Relaxed surfaces of Mn3Co2As5 (P63/mmc)

Miller indices refer to the conventional cell with roughly a = 3.7 Å, c = 26.6 Å. A slab's termination, or an adsorbate's site, needn't be the most stable one. Unless it was free, the lattice is the bulk crystal's, which may come from another functional.

A (11-20) slab with H added as an adsorbate (50 As, 20 Co, 1 H and 30 Mn atoms, net moment 99.5 μB), relaxed in RPBE with the first 60 atoms held:
101
Lattice="6.4243 0 0 0 26.6203 0 0 0 21.6982" pbc="T T F"
As 2.05 1.475 5.803
As 4.437 3.754 5.849
As 2.085 6.655 5.804
As 4.437 9.556 5.849
As 2.05 11.835 5.803
As 4.374 14.785 5.803
As 1.987 17.064 5.849
As 4.339 19.965 5.804
As 1.987 22.866 5.849
As 4.374 25.146 5.803
Mn 0 0 6.063
Mn 0 13.31 6.063
Co 0.035 2.61 6.231
Mn 0.062 5.229 6.169
Mn 0.062 8.081 6.169
Co 0.035 10.7 6.231
Co 6.389 15.92 6.231
Mn 6.362 18.539 6.169
Mn 6.362 21.391 6.169
Co 6.389 24.01 6.231
Mn 3.212 0 7.553
Mn 3.246 5.227 7.609
Mn 3.246 8.083 7.609
Mn 3.212 13.31 7.553
Mn 3.178 18.537 7.609
Mn 3.178 21.393 7.609
Co 3.234 2.582 7.711
Co 3.234 10.728 7.711
Co 3.191 15.892 7.711
Co 3.191 24.039 7.711
As 5.307 1.435 7.792
As 1.174 3.767 7.828
As 5.32 6.655 7.829
As 1.174 9.543 7.828
As 5.307 11.876 7.792
As 1.117 14.745 7.792
As 5.251 17.077 7.828
As 1.104 19.965 7.829
As 5.251 22.853 7.828
As 1.117 25.186 7.792
Mn 0 0 9.599
As 2.187 1.413 9.599
Co 0.025 2.575 9.599
As 4.297 3.776 9.599
Mn 0.05 5.236 9.599
As 2.216 6.655 9.599
Mn 0.05 8.074 9.599
As 4.297 9.534 9.599
Co 0.025 10.735 9.599
As 2.187 11.897 9.599
Mn 0 13.31 9.599
As 4.238 14.723 9.599
Co 6.399 15.885 9.599
As 2.128 17.087 9.599
Mn 6.375 18.546 9.599
As 4.209 19.965 9.599
Mn 6.375 21.384 9.599
As 2.128 22.844 9.599
Co 6.399 24.045 9.599
As 4.238 25.207 9.599
As 5.318 1.451 11.371
As 1.147 3.666 11.435
As 5.296 6.631 11.365
As 1.168 9.535 11.372
As 5.304 11.874 11.403
As 1.115 14.748 11.407
As 5.248 17.084 11.367
As 1.099 19.974 11.37
As 5.244 22.865 11.371
As 1.103 25.21 11.43
Co 3.264 2.57 11.466
Co 3.227 10.732 11.495
Co 3.192 15.891 11.495
Co 3.179 24.044 11.488
Mn 3.21 0 11.621
Mn 3.185 5.222 11.585
Mn 3.246 8.086 11.594
Mn 3.209 13.311 11.642
Mn 3.168 18.539 11.587
Mn 3.176 21.398 11.587
Mn 0.029 5.183 13.018
Mn 0.032 8.076 13.014
Co 0.029 10.701 12.963
Co 6.381 15.923 12.964
Mn 6.361 18.544 13.025
Mn 6.35 21.399 13.027
Co 6.373 24.023 12.973
Mn 6.401 0.029 13.141
Co 6.343 2.536 13.12
Mn 6.418 13.311 13.128
As 2.081 1.527 13.346
As 1.973 22.87 13.344
As 4.349 3.791 13.375
As 2.047 6.652 13.382
As 4.429 9.559 13.358
As 2.042 11.844 13.396
As 4.371 14.777 13.399
As 1.981 17.069 13.351
As 4.334 19.966 13.388
As 4.369 25.171 13.395
H 5.745 1.414 14.099

A (11-20) slab with H added as an adsorbate (50 As, 20 Co, 1 H and 30 Mn atoms, net moment 98.2 μB), relaxed in RPBE with the first 60 atoms held:
101
Lattice="6.4243 0 0 0 26.6203 0 0 0 21.6982" pbc="T T F"
As 2.05 1.475 5.803
As 4.437 3.754 5.849
As 2.085 6.655 5.804
As 4.437 9.556 5.849
As 2.05 11.835 5.803
As 4.374 14.785 5.803
As 1.987 17.064 5.849
As 4.339 19.965 5.804
As 1.987 22.866 5.849
As 4.374 25.146 5.803
Mn 0 0 6.063
Mn 0 13.31 6.063
Co 0.035 2.61 6.231
Mn 0.062 5.229 6.169
Mn 0.062 8.081 6.169
Co 0.035 10.7 6.231
Co 6.389 15.92 6.231
Mn 6.362 18.539 6.169
Mn 6.362 21.391 6.169
Co 6.389 24.01 6.231
Mn 3.212 0 7.553
Mn 3.246 5.227 7.609
Mn 3.246 8.083 7.609
Mn 3.212 13.31 7.553
Mn 3.178 18.537 7.609
Mn 3.178 21.393 7.609
Co 3.234 2.582 7.711
Co 3.234 10.728 7.711
Co 3.191 15.892 7.711
Co 3.191 24.039 7.711
As 5.307 1.435 7.792
As 1.174 3.767 7.828
As 5.32 6.655 7.829
As 1.174 9.543 7.828
As 5.307 11.876 7.792
As 1.117 14.745 7.792
As 5.251 17.077 7.828
As 1.104 19.965 7.829
As 5.251 22.853 7.828
As 1.117 25.186 7.792
Mn 0 0 9.599
As 2.187 1.413 9.599
Co 0.025 2.575 9.599
As 4.297 3.776 9.599
Mn 0.05 5.236 9.599
As 2.216 6.655 9.599
Mn 0.05 8.074 9.599
As 4.297 9.534 9.599
Co 0.025 10.735 9.599
As 2.187 11.897 9.599
Mn 0 13.31 9.599
As 4.238 14.723 9.599
Co 6.399 15.885 9.599
As 2.128 17.087 9.599
Mn 6.375 18.546 9.599
As 4.209 19.965 9.599
Mn 6.375 21.384 9.599
As 2.128 22.844 9.599
Co 6.399 24.045 9.599
As 4.238 25.207 9.599
As 5.313 6.655 11.305
As 5.303 1.457 11.41
As 1.159 3.82 11.395
As 1.159 9.49 11.395
As 5.303 11.853 11.41
As 1.116 14.735 11.407
As 5.25 17.072 11.37
As 1.103 19.965 11.368
As 5.25 22.858 11.37
As 1.116 25.196 11.407
Co 3.217 2.593 11.493
Co 3.217 10.718 11.493
Co 3.188 15.884 11.494
Co 3.188 24.046 11.494
Mn 3.214 0.012 11.645
Mn 3.252 5.235 11.551
Mn 3.252 8.075 11.551
Mn 3.214 13.299 11.645
Mn 3.176 18.535 11.588
Mn 3.176 21.396 11.588
Co 0.026 2.644 12.968
Co 0.026 10.666 12.968
Co 6.39 15.912 12.964
Mn 6.361 18.537 13.024
Mn 6.361 21.393 13.024
Co 6.39 24.018 12.964
Mn 6.414 0.014 13.126
Mn 0.01 5.315 13.069
Mn 0.01 7.995 13.069
Mn 6.414 13.296 13.126
As 4.428 3.777 13.339
As 2.145 6.655 13.327
As 4.428 9.533 13.339
As 2.036 1.483 13.393
As 2.036 11.827 13.393
As 4.375 14.774 13.395
As 1.983 17.068 13.351
As 4.339 19.965 13.388
As 1.983 22.863 13.351
As 4.375 25.156 13.395
H 5.881 6.655 14.047

A (11-20) slab with S added as an adsorbate (50 As, 20 Co, 30 Mn and 1 S atoms, net moment 98.4 μB), relaxed in RPBE with the first 60 atoms held:
101
Lattice="6.4243 0 0 0 26.6203 0 0 0 21.6982" pbc="T T F"
As 2.05 1.475 5.803
As 4.437 3.754 5.849
As 2.085 6.655 5.804
As 4.437 9.556 5.849
As 2.05 11.835 5.803
As 4.374 14.785 5.803
As 1.987 17.064 5.849
As 4.339 19.965 5.804
As 1.987 22.866 5.849
As 4.374 25.146 5.803
Mn 0 0 6.063
Mn 0 13.31 6.063
Co 0.035 2.61 6.231
Mn 0.062 5.229 6.169
Mn 0.062 8.081 6.169
Co 0.035 10.7 6.231
Co 6.389 15.92 6.231
Mn 6.362 18.539 6.169
Mn 6.362 21.391 6.169
Co 6.389 24.01 6.231
Mn 3.212 0 7.553
Mn 3.246 5.227 7.609
Mn 3.246 8.083 7.609
Mn 3.212 13.31 7.553
Mn 3.178 18.537 7.609
Mn 3.178 21.393 7.609
Co 3.234 2.582 7.711
Co 3.234 10.728 7.711
Co 3.191 15.892 7.711
Co 3.191 24.039 7.711
As 5.307 1.435 7.792
As 1.174 3.767 7.828
As 5.32 6.655 7.829
As 1.174 9.543 7.828
As 5.307 11.876 7.792
As 1.117 14.745 7.792
As 5.251 17.077 7.828
As 1.104 19.965 7.829
As 5.251 22.853 7.828
As 1.117 25.186 7.792
Mn 0 0 9.599
As 2.187 1.413 9.599
Co 0.025 2.575 9.599
As 4.297 3.776 9.599
Mn 0.05 5.236 9.599
As 2.216 6.655 9.599
Mn 0.05 8.074 9.599
As 4.297 9.534 9.599
Co 0.025 10.735 9.599
As 2.187 11.897 9.599
Mn 0 13.31 9.599
As 4.238 14.723 9.599
Co 6.399 15.885 9.599
As 2.128 17.087 9.599
Mn 6.375 18.546 9.599
As 4.209 19.965 9.599
Mn 6.375 21.384 9.599
As 2.128 22.844 9.599
Co 6.399 24.045 9.599
As 4.238 25.207 9.599
As 5.302 1.467 11.414
As 1.157 3.835 11.408
As 5.372 6.655 11.382
As 1.157 9.475 11.408
As 5.302 11.843 11.414
As 1.119 14.73 11.404
As 5.252 17.07 11.371
As 1.105 19.965 11.367
As 5.252 22.861 11.371
As 1.119 25.201 11.404
Co 3.2 2.584 11.472
Mn 3.281 5.229 11.53
Mn 3.281 8.081 11.53
Co 3.2 10.726 11.472
Co 3.187 15.888 11.493
Co 3.187 24.043 11.493
Mn 3.226 0.007 11.638
Mn 3.226 13.303 11.638
Mn 3.181 18.536 11.59
Mn 3.181 21.395 11.59
Co 0.044 2.633 12.974
Co 0.044 10.677 12.974
Co 6.4 15.912 12.961
Mn 6.362 18.537 13.023
Mn 6.362 21.393 13.023
Co 6.4 24.018 12.961
Mn 6.412 0.012 13.129
Mn 6.412 13.298 13.129
Mn 0.048 5.283 13.204
Mn 0.048 8.027 13.204
As 4.416 3.729 13.325
As 2.264 6.655 13.341
As 4.416 9.581 13.325
As 2.05 1.462 13.387
As 2.05 11.848 13.387
As 4.379 14.783 13.392
As 1.987 17.074 13.352
As 4.342 19.965 13.391
As 1.987 22.857 13.352
As 4.379 25.147 13.392
S 5.826 6.655 14.849

A (11-20) slab with S added as an adsorbate (50 As, 20 Co, 30 Mn and 1 S atoms, net moment 98.4 μB), relaxed in RPBE with the first 60 atoms held:
101
Lattice="6.4243 0 0 0 26.6203 0 0 0 21.6982" pbc="T T F"
As 2.05 1.475 5.803
As 4.437 3.754 5.849
As 2.085 6.655 5.804
As 4.437 9.556 5.849
As 2.05 11.835 5.803
As 4.374 14.785 5.803
As 1.987 17.064 5.849
As 4.339 19.965 5.804
As 1.987 22.866 5.849
As 4.374 25.146 5.803
Mn 0 0 6.063
Mn 0 13.31 6.063
Co 0.035 2.61 6.231
Mn 0.062 5.229 6.169
Mn 0.062 8.081 6.169
Co 0.035 10.7 6.231
Co 6.389 15.92 6.231
Mn 6.362 18.539 6.169
Mn 6.362 21.391 6.169
Co 6.389 24.01 6.231
Mn 3.212 0 7.553
Mn 3.246 5.227 7.609
Mn 3.246 8.083 7.609
Mn 3.212 13.31 7.553
Mn 3.178 18.537 7.609
Mn 3.178 21.393 7.609
Co 3.234 2.582 7.711
Co 3.234 10.728 7.711
Co 3.191 15.892 7.711
Co 3.191 24.039 7.711
As 5.307 1.435 7.792
As 1.174 3.767 7.828
As 5.32 6.655 7.829
As 1.174 9.543 7.828
As 5.307 11.876 7.792
As 1.117 14.745 7.792
As 5.251 17.077 7.828
As 1.104 19.965 7.829
As 5.251 22.853 7.828
As 1.117 25.186 7.792
Mn 0 0 9.599
As 2.187 1.413 9.599
Co 0.025 2.575 9.599
As 4.297 3.776 9.599
Mn 0.05 5.236 9.599
As 2.216 6.655 9.599
Mn 0.05 8.074 9.599
As 4.297 9.534 9.599
Co 0.025 10.735 9.599
As 2.187 11.897 9.599
Mn 0 13.31 9.599
As 4.238 14.723 9.599
Co 6.399 15.885 9.599
As 2.128 17.087 9.599
Mn 6.375 18.546 9.599
As 4.209 19.965 9.599
Mn 6.375 21.384 9.599
As 2.128 22.844 9.599
Co 6.399 24.045 9.599
As 4.238 25.207 9.599
As 5.344 1.421 11.423
As 5.295 6.622 11.364
As 1.17 9.535 11.369
As 5.304 11.877 11.402
As 1.115 14.75 11.408
As 5.247 17.087 11.366
As 1.1 19.977 11.369
As 5.244 22.878 11.38
As 1.099 25.203 11.431
Co 3.287 2.576 11.451
As 1.148 3.625 11.454
Mn 3.161 5.231 11.548
Co 3.227 10.733 11.498
Co 3.193 15.891 11.495
Co 3.167 24.038 11.453
Mn 3.193 0 11.608
Mn 3.255 8.091 11.584
Mn 3.208 13.312 11.643
Mn 3.165 18.538 11.587
Mn 3.181 21.398 11.589
Mn 0.063 5.196 13.015
Mn 0.026 8.076 13.005
Co 0.031 10.701 12.96
Co 6.377 15.923 12.963
Mn 6.364 18.544 13.023
Mn 6.35 21.399 13.035
Co 6.375 24.023 12.99
Mn 6.419 13.312 13.129
Co 6.341 2.572 13.203
Mn 6.398 26.615 13.169
As 4.331 3.874 13.331
As 1.979 22.87 13.336
As 2.15 1.559 13.386
As 2.06 6.674 13.37
As 4.43 9.559 13.356
As 2.042 11.846 13.398
As 4.369 14.775 13.401
As 1.98 17.063 13.351
As 4.334 19.962 13.388
As 4.344 25.147 13.373
S 5.972 1.265 14.892

A (11-20) slab (50 As, 20 Co and 30 Mn atoms, net moment 99.1 μB), relaxed in RPBE with the first 60 atoms held:
100
Lattice="6.4243 0 0 0 26.6203 0 0 0 21.6982" pbc="T T F"
As 2.05 1.475 5.803
As 4.437 3.754 5.849
As 2.085 6.655 5.804
As 4.437 9.556 5.849
As 2.05 11.835 5.803
As 4.374 14.785 5.803
As 1.987 17.064 5.849
As 4.339 19.965 5.804
As 1.987 22.866 5.849
As 4.374 25.146 5.803
Mn 0 0 6.063
Mn 0 13.31 6.063
Co 0.035 2.61 6.231
Mn 0.062 5.229 6.169
Mn 0.062 8.081 6.169
Co 0.035 10.7 6.231
Co 6.389 15.92 6.231
Mn 6.362 18.539 6.169
Mn 6.362 21.391 6.169
Co 6.389 24.01 6.231
Mn 3.212 0 7.553
Mn 3.246 5.227 7.609
Mn 3.246 8.083 7.609
Mn 3.212 13.31 7.553
Mn 3.178 18.537 7.609
Mn 3.178 21.393 7.609
Co 3.234 2.582 7.711
Co 3.234 10.728 7.711
Co 3.191 15.892 7.711
Co 3.191 24.039 7.711
As 5.307 1.435 7.792
As 1.174 3.767 7.828
As 5.32 6.655 7.829
As 1.174 9.543 7.828
As 5.307 11.876 7.792
As 1.117 14.745 7.792
As 5.251 17.077 7.828
As 1.104 19.965 7.829
As 5.251 22.853 7.828
As 1.117 25.186 7.792
Mn 0 0 9.599
As 2.187 1.413 9.599
Co 0.025 2.575 9.599
As 4.297 3.776 9.599
Mn 0.05 5.236 9.599
As 2.216 6.655 9.599
Mn 0.05 8.074 9.599
As 4.297 9.534 9.599
Co 0.025 10.735 9.599
As 2.187 11.897 9.599
Mn 0 13.31 9.599
As 4.238 14.723 9.599
Co 6.399 15.885 9.599
As 2.128 17.087 9.599
Mn 6.375 18.546 9.599
As 4.209 19.965 9.599
Mn 6.375 21.384 9.599
As 2.128 22.844 9.599
Co 6.399 24.045 9.599
As 4.238 25.207 9.599
As 5.307 1.448 11.41
As 1.173 3.78 11.365
As 5.326 6.655 11.374
As 1.173 9.53 11.365
As 5.307 11.863 11.41
As 1.118 14.736 11.403
As 5.251 17.074 11.372
As 1.105 19.965 11.366
As 5.251 22.857 11.372
As 1.118 25.194 11.403
Co 3.223 2.58 11.497
Co 3.223 10.73 11.497
Co 3.186 15.891 11.494
Co 3.186 24.039 11.494
Mn 3.223 -0.002 11.644
Mn 3.254 5.227 11.595
Mn 3.254 8.083 11.595
Mn 3.223 13.312 11.644
Mn 3.179 18.537 11.589
Mn 3.179 21.394 11.589
Co 0.055 2.61 12.962
Mn 0.059 5.229 13.033
Mn 0.059 8.081 13.033
Co 0.055 10.7 12.962
Co 6.399 15.918 12.963
Mn 6.363 18.541 13.023
Mn 6.363 21.39 13.023
Co 6.399 24.012 12.963
Mn 6.416 -0.001 13.128
Mn 6.416 13.312 13.128
As 4.447 3.741 13.349
As 4.447 9.569 13.349
As 2.052 1.451 13.401
As 2.084 6.655 13.393
As 2.052 11.859 13.401
As 4.377 14.792 13.397
As 1.989 17.077 13.355
As 4.342 19.965 13.39
As 1.989 22.853 13.355
As 4.377 25.139 13.397
